Relaxed structures from a DFT study of a free-standing (001) film of 6 cation layers cut from polar orthorhombic (Pca21) HfO2; polar axis c, with 1 × (O replaced by NH) on each face per 26 Å² cell, faces named by its polarization as cut

They can include metastable forms, forms that only their symmetry keeps from distorting, and reference structures, such as a clean host or a free molecule. Many lattices were held, and may come from another functional. Learned potentials proposed many of the starting structures, and made any amorphous part.

A film (2 H, 12 Hf, 2 N and 22 O atoms), relaxed in r2SCAN+rVV10:
38
Lattice="5.0147 0 0 0 5.2247 0 0 0 31.3" pbc="T T F"
H 1.612 1.167 6.987
N 1.711 1.209 8
O 4.429 3.746 8.406
Hf 2.967 2.482 9.05
Hf 0.585 5.114 9.262
O 4.15 1.139 9.828
O 2.122 3.995 10.191
O 1.772 1.439 10.658
O 4.812 4.288 11.154
Hf 3.214 0.273 11.599
Hf 0.996 2.889 11.955
O 4.432 1.666 12.407
O 2.537 3.984 12.908
O 2.097 1.309 13.269
O 0.206 3.637 13.796
Hf 3.615 2.427 14.223
Hf 1.417 5.034 14.603
O 4.837 1.042 15.047
O 2.929 3.917 15.556
O 2.497 1.362 15.917
O 0.576 4.243 16.387
Hf 4.04 0.272 16.875
Hf 1.8 2.874 17.227
O 0.265 1.595 17.765
O 3.251 4.039 18.161
O 2.926 1.369 18.608
O 0.811 3.779 18.919
Hf 4.474 2.485 19.618
Hf 2.097 5.069 19.745
O 0.652 1.088 20.476
O 3.041 3.523 20.701
O 3.058 0.797 21.407
O 0.421 3.459 21.494
Hf 1.682 2.083 22.243
Hf 4.083 4.575 22.412
N 0.456 0.746 23.293
O 2.872 3.31 23.326
H 0.538 0.753 24.313

A film (2 H, 12 Hf, 2 N and 22 O atoms), relaxed in r2SCAN+rVV10:
38
Lattice="5.0147 0 0 0 5.2247 0 0 0 31.4" pbc="T T F"
H 2.681 2.474 6.987
N 2.657 2.351 7.999
O 0.201 4.784 8.336
Hf 1.426 1.022 9.015
Hf 3.941 3.539 9.25
O 2.721 5.024 9.818
O 0.018 1.952 10.174
O 2.518 2.261 10.655
O 4.847 4.378 11.065
Hf 3.621 0.753 11.56
Hf 1.109 3.085 11.941
O 2.334 4.677 12.412
O 0.061 1.477 12.882
O 2.584 1.876 13.245
O 0.304 3.896 13.734
Hf 1.518 0.296 14.177
Hf 4.022 2.6 14.594
O 2.815 4.224 15.029
O 0.068 1.004 15.536
O 2.558 1.419 15.864
O 4.825 3.424 16.372
Hf 3.619 5.047 16.806
Hf 1.108 2.126 17.224
O 2.321 3.752 17.666
O 0.042 0.547 18.155
O 2.565 0.945 18.518
O 0.292 2.97 18.988
Hf 1.517 4.562 19.459
Hf 4.019 1.67 19.84
O 2.793 3.269 20.335
O 0.108 0.162 20.745
O 2.608 0.471 21.226
O 4.92 2.624 21.581
Hf 3.7 4.109 22.151
Hf 1.201 1.402 22.385
O 2.426 2.864 23.065
N 4.985 0.072 23.401
H 4.96 5.174 24.413
